Relaxed structures from a DFT study of interstitial Mo at the Lomer edge dislocation in Si (Fd-3m)

They can include metastable forms and reference structures, such as a clean host or a free molecule. Learned potentials proposed many of the starting structures, and made any amorphous part.

The defect in the dipole's cell (MoSi560, charge +2, net moment 0.2 μB), relaxed in r2SCAN:
561
Lattice="19.118 -19.3038 -1.9265 19.1181 19.3038 1.9234 0 0 15.3992" pbc="T T T"
Si 19.302 -17.151 0.048
Si 21.29 -15.798 0.02
Si 15.918 -11.657 0.001
Si 19.663 -11.692 0.005
Si 23.487 -11.714 0.001
Si 12.152 -11.557 -0.002
Si 25.463 -10.363 -0.001
Si 10.216 -10.295 -0.001
Si 14.068 -10.279 -0.002
Si 17.803 -10.291 0.001
Si 21.58 -10.31 0
Si 8.262 -6.469 0.001
Si 12.106 -6.462 -0.001
Si 15.823 -6.294 -0.002
Si 19.533 -6.177 -0.002
Si 23.4 -6.157 -0.002
Si 27.335 -6.06 -0.002
Si 31.224 -6.099 -0.002
Si 10.182 -5.231 0
Si 6.476 -5.018 0.001
Si 13.892 -5.011 -0.001
Si 17.581 -4.801 -0.002
Si 21.401 -4.794 -0.002
Si 33.262 -4.82 -0.002
Si 25.291 -4.74 -0.003
Si 29.285 -4.613 -0.002
Si 8.974 -1.233 0
Si 11.363 -1.231 0.001
Si 31.941 -0.884 -0.003
Si 34.429 -0.925 -0.002
Si 14.976 -0.759 -0.002
Si 1.345 -0.661 0.001
Si 5.34 -0.737 0.001
Si 18.861 -0.703 -0.002
Si 22.754 -0.666 -0.003
Si 26.721 -0.558 -0.003
Si 17.552 -15.667 0.088
Si 18.841 -18.565 1.91
Si 21.436 -14.448 1.948
Si 23.429 -13.106 1.933
Si 15.849 -12.964 1.929
Si 10.2 -9.012 1.923
Si 14.055 -8.996 1.923
Si 17.792 -8.959 1.926
Si 29.3 -8.957 1.927
Si 21.566 -8.928 1.927
Si 25.452 -8.935 1.926
Si 8.265 -7.747 1.925
Si 12.129 -7.738 1.923
Si 15.899 -7.604 1.924
Si 23.482 -7.553 1.925
Si 19.637 -7.54 1.925
Si 27.374 -7.498 1.928
Si 10.171 -3.985 1.924
Si 6.554 -3.711 1.923
Si 13.789 -3.709 1.922
Si 17.384 -3.446 1.922
Si 21.219 -3.425 1.922
Si 25.165 -3.345 1.923
Si 8.481 -2.468 1.924
Si 11.862 -2.469 1.922
Si 4.95 -2.085 1.92
Si 15.396 -2.09 1.924
Si 19.204 -2.045 1.923
Si 23.069 -2.018 1.924
Si 35.305 -2.048 1.904
Si 27.062 -1.912 1.929
Si 7.946 1.898 1.924
Si 12.456 1.894 1.925
Si 16.466 2.019 1.924
Si 3.969 2.051 1.93
Si 20.339 2.05 1.923
Si 24.154 2.091 1.92
Si 27.71 2.447 1.896
Si 31.11 2.417 1.907
Si 10.203 3.105 1.924
Si 14.357 3.336 1.925
Si 6.07 3.36 1.927
Si 18.317 3.428 1.925
Si 22.161 3.452 1.924
Si 25.775 3.698 1.91
Si 33.032 3.674 1.877
Si 29.415 3.95 1.903
Si 8.262 7.475 1.926
Si 12.133 7.463 1.925
Si 16.045 7.554 1.925
Si 19.892 7.553 1.924
Si 23.625 7.622 1.922
Si 27.402 7.74 1.919
Si 10.195 8.906 1.925
Si 14.058 8.907 1.925
Si 17.963 8.94 1.925
Si 21.73 8.985 1.924
Si 25.474 9.006 1.923
Si 23.664 13.001 1.924
Si 16.04 13.082 1.924
Si 19.945 13.138 1.924
Si 18.004 14.451 1.924
Si 21.902 14.495 1.924
Mo 18.102 17.262 1.925
Si 17.67 -14.365 1.998
Si 19.605 -13.02 1.956
Si 33.355 -3.506 1.983
Si 29.259 -3.185 1.95
Si 31.471 -2.042 1.985
Si 34.797 2.214 1.991
Si 19.204 -17.233 3.847
Si 21.227 -15.849 3.848
Si 12.154 -11.572 3.837
Si 10.218 -10.304 3.843
Si 8.263 -6.471 3.849
Si 12.105 -6.462 3.847
Si 15.821 -6.291 3.847
Si 19.533 -6.174 3.848
Si 23.404 -6.151 3.847
Si 10.183 -5.231 3.848
Si 6.478 -5.017 3.848
Si 13.891 -5.009 3.847
Si 17.581 -4.799 3.847
Si 21.403 -4.792 3.848
Si 8.992 -1.24 3.85
Si 11.374 -1.238 3.849
Si 5.398 -0.76 3.848
Si 14.976 -0.759 3.848
Si 18.858 -0.703 3.848
Si 22.744 -0.664 3.847
Si 35.899 -0.697 3.815
Si 31.977 -0.574 3.82
Si 26.694 -0.549 3.848
Si 7.537 0.549 3.847
Si 12.842 0.545 3.849
Si 3.607 0.691 3.847
Si 16.794 0.668 3.849
Si 20.681 0.709 3.849
Si 24.563 0.762 3.849
Si 34.142 0.778 3.815
Si 28.162 1.236 3.843
Si 30.545 1.23 3.846
Si 18.13 4.798 3.849
Si 21.955 4.808 3.847
Si 25.648 5.007 3.835
Si 33.075 4.992 3.818
Si 29.363 5.211 3.828
Si 19.998 6.185 3.849
Si 23.714 6.3 3.842
Si 31.285 6.449 3.832
Si 27.438 6.453 3.837
Si 17.954 10.333 3.848
Si 21.717 10.329 3.845
Si 25.458 10.294 3.847
Si 23.609 11.684 3.848
Si 19.86 11.751 3.842
Si 22.063 15.879 3.822
Si 17.415 -15.809 3.851
Si 15.903 -11.655 3.853
Si 19.667 -11.678 3.874
Si 23.486 -11.712 3.857
Si 25.464 -10.363 3.854
Si 14.058 -10.276 3.85
Si 17.795 -10.294 3.851
Si 21.584 -10.302 3.861
Si 27.337 -6.062 3.86
Si 31.231 -6.102 3.872
Si 33.283 -4.841 3.905
Si 25.296 -4.737 3.85
Si 29.287 -4.62 3.872
Si 1.53 -0.669 3.852
Si 10.201 4.563 3.85
Si 14.23 4.73 3.85
Si 6.185 4.751 3.854
Si 8.245 6.032 3.852
Si 12.164 6.019 3.85
Si 16.125 6.154 3.85
Si 14.043 10.333 3.854
Si 16.018 11.694 3.854
Si 12.112 11.777 3.858
Si 18.21 15.844 3.864
Si 20.237 17.298 3.86
Si 18.847 -18.58 5.773
Si 17.601 -14.458 5.773
Si 21.405 -14.481 5.772
Si 19.554 -13.077 5.772
Si 23.407 -13.125 5.772
Si 15.841 -12.974 5.773
Si 10.204 -9.024 5.772
Si 14.048 -8.991 5.772
Si 17.786 -8.956 5.772
Si 29.304 -8.958 5.783
Si 21.576 -8.91 5.773
Si 25.456 -8.931 5.778
Si 8.27 -7.753 5.773
Si 12.123 -7.735 5.773
Si 15.895 -7.601 5.773
Si 19.636 -7.538 5.772
Si 23.492 -7.542 5.774
Si 27.379 -7.498 5.782
Si 10.187 -3.989 5.774
Si 6.576 -3.719 5.775
Si 13.798 -3.711 5.773
Si 17.388 -3.445 5.772
Si 21.225 -3.423 5.772
Si 33.454 -3.371 5.773
Si 25.178 -3.337 5.773
Si 29.32 -3.124 5.772
Si 8.498 -2.474 5.775
Si 11.874 -2.471 5.774
Si 4.981 -2.093 5.774
Si 15.401 -2.089 5.774
Si 19.208 -2.044 5.773
Si 23.074 -2.014 5.773
Si 35.554 -2.024 5.767
Si 27.077 -1.897 5.774
Si 31.582 -1.903 5.767
Si 7.938 1.895 5.774
Si 12.452 1.892 5.774
Si 3.944 2.034 5.776
Si 16.461 2.018 5.774
Si 20.328 2.051 5.773
Si 24.133 2.095 5.772
Si 34.553 2.106 5.761
Si 27.655 2.474 5.767
Si 31.038 2.469 5.771
Si 10.196 3.103 5.774
Si 6.05 3.349 5.774
Si 14.353 3.334 5.775
Si 18.31 3.429 5.775
Si 22.146 3.455 5.774
Si 25.733 3.72 5.771
Si 32.953 3.724 5.764
Si 29.348 3.985 5.768
Si 8.262 7.474 5.778
Si 12.133 7.462 5.778
Si 16.048 7.554 5.775
Si 19.894 7.553 5.773
Si 23.627 7.618 5.767
Si 27.403 7.733 5.764
Si 10.196 8.905 5.78
Si 14.059 8.906 5.779
Si 17.965 8.942 5.774
Si 21.732 8.984 5.769
Si 25.476 9.002 5.769
Si 23.66 13.01 5.765
Si 16.077 13.084 5.786
Si 19.95 13.136 5.754
Si 18.041 14.5 5.806
Si 21.901 14.516 5.758
Si 19.204 -17.233 7.699
Si 17.415 -15.809 7.694
Si 21.227 -15.849 7.697
Si 15.901 -11.654 7.693
Si 19.665 -11.679 7.671
Si 23.483 -11.715 7.688
Si 12.151 -11.57 7.708
Si 25.46 -10.369 7.693
Si 10.216 -10.301 7.706
Si 14.056 -10.275 7.696
Si 17.794 -10.293 7.694
Si 21.583 -10.303 7.684
Si 8.272 -6.475 7.698
Si 12.111 -6.463 7.7
Si 15.825 -6.292 7.698
Si 19.537 -6.173 7.696
Si 23.411 -6.148 7.699
Si 31.271 -6.06 7.697
Si 27.358 -6.041 7.698
Si 10.189 -5.232 7.701
Si 6.488 -5.023 7.699
Si 13.895 -5.01 7.699
Si 17.584 -4.799 7.697
Si 21.407 -4.791 7.697
Si 33.333 -4.763 7.697
Si 25.305 -4.731 7.698
Si 29.321 -4.583 7.698
Si 8.997 -1.241 7.699
Si 11.378 -1.24 7.7
Si 5.406 -0.761 7.7
Si 14.977 -0.76 7.698
Si 1.54 -0.693 7.699
Si 18.857 -0.704 7.698
Si 22.741 -0.663 7.697
Si 35.904 -0.664 7.697
Si 31.983 -0.553 7.697
Si 26.69 -0.545 7.697
Si 7.541 0.547 7.699
Si 12.843 0.544 7.699
Si 3.605 0.68 7.7
Si 16.794 0.668 7.699
Si 20.678 0.711 7.699
Si 24.557 0.765 7.698
Si 34.112 0.779 7.697
Si 28.149 1.244 7.697
Si 30.531 1.24 7.697
Si 10.196 4.56 7.699
Si 6.174 4.743 7.699
Si 14.228 4.729 7.7
Si 18.128 4.798 7.7
Si 21.949 4.81 7.699
Si 25.629 5.022 7.698
Si 33.045 5.023 7.697
Si 29.34 5.231 7.697
Si 8.236 6.025 7.699
Si 12.161 6.015 7.7
Si 16.124 6.153 7.7
Si 19.995 6.187 7.699
Si 23.7 6.313 7.7
Si 27.418 6.469 7.699
Si 31.259 6.47 7.697
Si 14.055 10.339 7.705
Si 17.965 10.329 7.702
Si 21.722 10.329 7.69
Si 25.459 10.292 7.694
Si 16.039 11.696 7.714
Si 23.612 11.688 7.692
Si 12.117 11.775 7.717
Si 19.867 11.753 7.69
Si 18.285 15.888 7.714
Si 22.109 15.854 7.696
Si 20.305 17.267 7.693
Si 17.669 -14.365 9.547
Si 18.841 -18.565 9.637
Si 21.434 -14.449 9.598
Si 23.427 -13.109 9.612
Si 15.849 -12.964 9.617
Si 19.604 -13.021 9.589
Si 10.199 -9.011 9.626
Si 14.055 -8.995 9.623
Si 17.792 -8.959 9.619
Si 29.302 -8.959 9.612
Si 21.566 -8.928 9.617
Si 25.452 -8.937 9.615
Si 8.265 -7.745 9.628
Si 12.129 -7.737 9.626
Si 15.899 -7.604 9.623
Si 23.483 -7.554 9.618
Si 19.638 -7.54 9.62
Si 27.375 -7.501 9.612
Si 10.186 -3.988 9.626
Si 6.577 -3.72 9.625
Si 13.798 -3.712 9.625
Si 17.388 -3.446 9.622
Si 21.224 -3.424 9.622
Si 33.454 -3.371 9.622
Si 25.178 -3.337 9.622
Si 29.32 -3.124 9.623
Si 8.498 -2.473 9.624
Si 11.874 -2.471 9.627
Si 4.981 -2.094 9.625
Si 15.401 -2.09 9.624
Si 19.208 -2.044 9.623
Si 23.074 -2.015 9.622
Si 35.554 -2.025 9.627
Si 27.077 -1.897 9.621
Si 31.582 -1.903 9.628
Si 7.938 1.894 9.625
Si 12.452 1.892 9.624
Si 3.944 2.034 9.623
Si 16.461 2.018 9.624
Si 20.328 2.051 9.624
Si 24.133 2.095 9.624
Si 34.553 2.106 9.632
Si 27.655 2.473 9.626
Si 31.037 2.468 9.623
Si 10.196 3.102 9.624
Si 6.049 3.349 9.623
Si 14.353 3.334 9.625
Si 18.31 3.429 9.625
Si 22.146 3.455 9.625
Si 25.733 3.72 9.626
Si 32.953 3.723 9.629
Si 29.348 3.985 9.626
Si 8.258 7.468 9.622
Si 12.134 7.459 9.624
Si 16.051 7.553 9.625
Si 19.898 7.552 9.625
Si 23.623 7.627 9.628
Si 27.399 7.739 9.63
Si 10.192 8.895 9.623
Si 14.063 8.904 9.624
Si 17.972 8.937 9.625
Si 21.727 8.996 9.627
Si 25.472 9.011 9.628
Si 23.677 12.997 9.623
Si 16.108 13.119 9.624
Si 19.975 13.111 9.624
Si 18.105 14.49 9.623
Si 21.922 14.494 9.623
Si 19.301 -17.151 11.499
Si 21.29 -15.798 11.526
Si 17.552 -15.668 11.458
Si 15.918 -11.656 11.545
Si 19.662 -11.692 11.54
Si 23.486 -11.714 11.542
Si 12.152 -11.557 11.548
Si 25.463 -10.364 11.543
Si 10.216 -10.294 11.55
Si 14.068 -10.279 11.548
Si 17.803 -10.291 11.544
Si 21.58 -10.31 11.544
Si 15.823 -6.293 11.548
Si 19.534 -6.177 11.546
Si 23.402 -6.157 11.544
Si 27.335 -6.064 11.533
Si 31.23 -6.103 11.523
Si 17.582 -4.801 11.547
Si 21.403 -4.794 11.546
Si 33.282 -4.842 11.49
Si 25.293 -4.74 11.542
Si 29.285 -4.622 11.522
Si 8.992 -1.24 11.55
Si 14.976 -0.76 11.548
Si 1.53 -0.669 11.547
Si 18.858 -0.704 11.548
Si 22.744 -0.665 11.547
Si 26.694 -0.548 11.546
Si 12.842 0.544 11.55
Si 16.794 0.667 11.549
Si 20.681 0.709 11.549
Si 24.562 0.762 11.547
Si 28.162 1.236 11.55
Si 30.545 1.23 11.548
Si 10.2 4.56 11.549
Si 6.184 4.748 11.544
Si 14.231 4.729 11.55
Si 8.243 6.028 11.547
Si 12.164 6.015 11.549
Si 16.126 6.153 11.55
Si 14.054 10.339 11.544
Si 17.964 10.33 11.547
Si 16.038 11.697 11.534
Si 12.115 11.774 11.531
Si 18.285 15.887 11.534
Si 8.262 -6.467 11.553
Si 12.107 -6.462 11.55
Si 10.184 -5.231 11.552
Si 6.476 -5.014 11.554
Si 13.893 -5.01 11.551
Si 11.374 -1.239 11.551
Si 5.398 -0.761 11.551
Si 35.9 -0.698 11.579
Si 31.977 -0.574 11.575
Si 7.537 0.549 11.552
Si 3.607 0.69 11.553
Si 34.142 0.778 11.578
Si 18.132 4.798 11.55
Si 21.956 4.809 11.551
Si 25.646 5.011 11.559
Si 33.074 4.993 11.575
Si 29.362 5.213 11.564
Si 20 6.186 11.551
Si 23.712 6.305 11.554
Si 27.437 6.456 11.557
Si 31.284 6.45 11.561
Si 21.718 10.333 11.559
Si 25.455 10.299 11.554
Si 23.608 11.693 11.556
Si 19.864 11.756 11.559
Si 22.109 15.854 11.552
Si 20.305 17.267 11.553
Si 33.355 -3.507 13.412
Si 29.258 -3.186 13.444
Si 31.471 -2.043 13.409
Si 34.797 2.214 13.401
Si 18.04 14.501 13.442
Si 18.732 -18.324 13.473
Si 21.434 -14.453 13.472
Si 17.655 -14.418 13.472
Si 23.427 -13.108 13.472
Si 15.869 -12.965 13.472
Si 19.586 -13.044 13.472
Si 10.201 -9.011 13.474
Si 14.056 -8.995 13.473
Si 17.793 -8.961 13.472
Si 29.3 -8.958 13.468
Si 21.567 -8.928 13.471
Si 25.452 -8.936 13.47
Si 8.265 -7.746 13.476
Si 12.13 -7.737 13.475
Si 15.901 -7.605 13.473
Si 23.483 -7.553 13.47
Si 19.638 -7.541 13.471
Si 27.374 -7.498 13.468
Si 10.172 -3.984 13.476
Si 6.553 -3.709 13.479
Si 13.789 -3.71 13.475
Si 17.384 -3.447 13.472
Si 21.219 -3.426 13.471
Si 25.164 -3.348 13.469
Si 8.482 -2.468 13.475
Si 11.863 -2.469 13.479
Si 4.95 -2.083 13.481
Si 15.397 -2.09 13.474
Si 19.204 -2.046 13.473
Si 23.069 -2.02 13.471
Si 35.304 -2.048 13.49
Si 27.061 -1.913 13.465
Si 7.946 1.897 13.475
Si 12.456 1.893 13.474
Si 3.969 2.05 13.47
Si 16.466 2.019 13.474
Si 20.339 2.051 13.474
Si 24.154 2.092 13.475
Si 27.709 2.449 13.495
Si 31.11 2.418 13.486
Si 10.202 3.103 13.475
Si 14.358 3.335 13.475
Si 6.068 3.358 13.473
Si 18.317 3.428 13.475
Si 22.161 3.453 13.476
Si 25.774 3.7 13.485
Si 33.032 3.675 13.515
Si 29.414 3.951 13.489
Si 8.262 7.474 13.47
Si 12.133 7.462 13.47
Si 16.048 7.554 13.474
Si 19.894 7.554 13.476
Si 23.626 7.622 13.477
Si 27.402 7.741 13.475
Si 10.196 8.905 13.468
Si 14.059 8.906 13.469
Si 17.965 8.943 13.475
Si 21.73 8.986 13.478
Si 25.474 9.007 13.476
Si 23.658 13.014 13.484
Si 16.076 13.084 13.462
Si 19.948 13.138 13.495
Si 21.9 14.518 13.49
Si 12.841 0.545 15.399
Si 7.514 0.557 15.4
Si 3.537 0.73 15.4
Si 16.796 0.667 15.399
Si 20.687 0.707 15.398
Si 24.58 0.756 15.398
Si 30.694 1.124 15.396
Si 35.413 1.127 15.397
Si 28.255 1.178 15.395
Si 10.202 4.564 15.398
Si 14.231 4.73 15.399
Si 6.188 4.752 15.399
Si 18.131 4.798 15.399
Si 21.955 4.808 15.399
Si 25.644 5.015 15.397
Si 33.073 5.033 15.396
Si 29.362 5.222 15.396
Si 8.246 6.034 15.398
Si 12.165 6.02 15.398
Si 16.125 6.154 15.399
Si 19.999 6.185 15.4
Si 23.71 6.304 15.399
Si 27.434 6.458 15.397
Si 31.275 6.47 15.396
Si 14.043 10.333 15.394
Si 17.954 10.333 15.401
Si 21.717 10.329 15.402
Si 25.458 10.295 15.399
Si 16.018 11.693 15.394
Si 23.609 11.685 15.4
Si 12.111 11.777 15.39
Si 19.86 11.751 15.406
Si 18.21 15.845 15.384
Si 22.063 15.88 15.426
Si 20.236 17.298 15.387
